Relaxed crystal structures

LuAu3O6 (P-3m1), relaxed in r2SCAN:
{"group": "P-3m1", "cell": {"a": 6.527, "c": 3.883}, "sites": [["Lu", "1a", 0, 0, 0], ["Au", "3e", 0.5, 0, 0], ["O", "6i", 0.1827, 0.8173, 0.2285]]}

LuAu3O6 (C2/m), relaxed in r2SCAN:
{"group": "C2/m", "cell": {"a": 12.721, "b": 6.792, "c": 4.154, "beta": 129.24}, "sites": [["Lu", "2a", 0, 0, 0], ["Au", "2b", 0, 0.5, 0], ["Au", "4e", 0.25, 0.25, 0], ["O", "4i", 0.8506, 0, 0.2896], ["O", "8j", 0.1103, 0.2722, 0.068]]}

LuCu3O6 (C2/m), relaxed in r2SCAN:
{"group": "C2/m", "cell": {"a": 11.497, "b": 6.555, "c": 3.57, "beta": 124.01}, "sites": [["Lu", "2a", 0, 0, 0], ["Cu", "2b", 0, 0.5, 0], ["Cu", "4e", 0.25, 0.25, 0], ["O", "4i", 0.8435, 0, 0.2252], ["O", "8j", 0.1216, 0.2953, 0.1366]]}

LuAu3O6 (C2/m), relaxed in r2SCAN:
{"group": "C2/m", "cell": {"a": 11.556, "b": 6.679, "c": 8.807, "beta": 122.68}, "sites": [["Lu", "2a", 0, 0, 0], ["Lu", "2c", 0, 0, 0.5], ["Au", "2b", 0, 0.5, 0], ["Au", "4e", 0.25, 0.25, 0], ["Au", "2d", 0, 0.5, 0.5], ["Au", "4f", 0.25, 0.25, 0.5], ["O", "4i", 0.2219, 0, 0.0956], ["O", "8j", 0.9536, 0.2791, 0.1114], ["O", "4i", 0.1371, 0, 0.3777], ["O", "8j", 0.8666, 0.2699, 0.3983]]}

LuAu3O6 (P3121), relaxed in r2SCAN:
{"group": "P3_121", "cell": {"a": 6.796, "c": 10.324}, "sites": [["Lu", "3a", 0.1793, 0, "1/3"], ["Au", "3a", 0.6741, 0, "1/3"], ["Au", "6c", 0.167, 0.4976, 0.34], ["O", "6c", 0.9833, 0.1818, 0.418], ["O", "6c", 0.547, 0.1917, 0.3999], ["O", "6c", 0.9785, 0.6311, 0.3973]]}

LuAg3O6 (P3121), relaxed in r2SCAN:
{"group": "P3_121", "cell": {"a": 6.821, "c": 9.827}, "sites": [["Lu", "3a", 0.1712, 0, "1/3"], ["Ag", "3a", 0.6648, 0, "1/3"], ["Ag", "6c", 0.1562, 0.4973, 0.3451], ["O", "6c", 0.975, 0.1786, 0.4215], ["O", "6c", 0.5393, 0.1956, 0.4007], ["O", "6c", 0.9618, 0.6267, 0.4013]]}

Lu2W2O9 (Cmc21), relaxed in r2SCAN:
{"group": "Cmc2_1", "cell": {"a": 23.014, "b": 5.222, "c": 5.472}, "sites": [["Lu", "8b", 0.2038, 0.7825, 0.48], ["W", "8b", 0.4221, 0.755, 0.5902], ["O", "4a", 0, 0.3458, 0.6787], ["O", "8b", 0.3509, 0.6082, 0.6412], ["O", "8b", 0.2617, 1.0053, 0.7368], ["O", "8b", 0.0581, 0.9388, 0.8424], ["O", "8b", 0.6017, 0.9537, 0.9361]]}
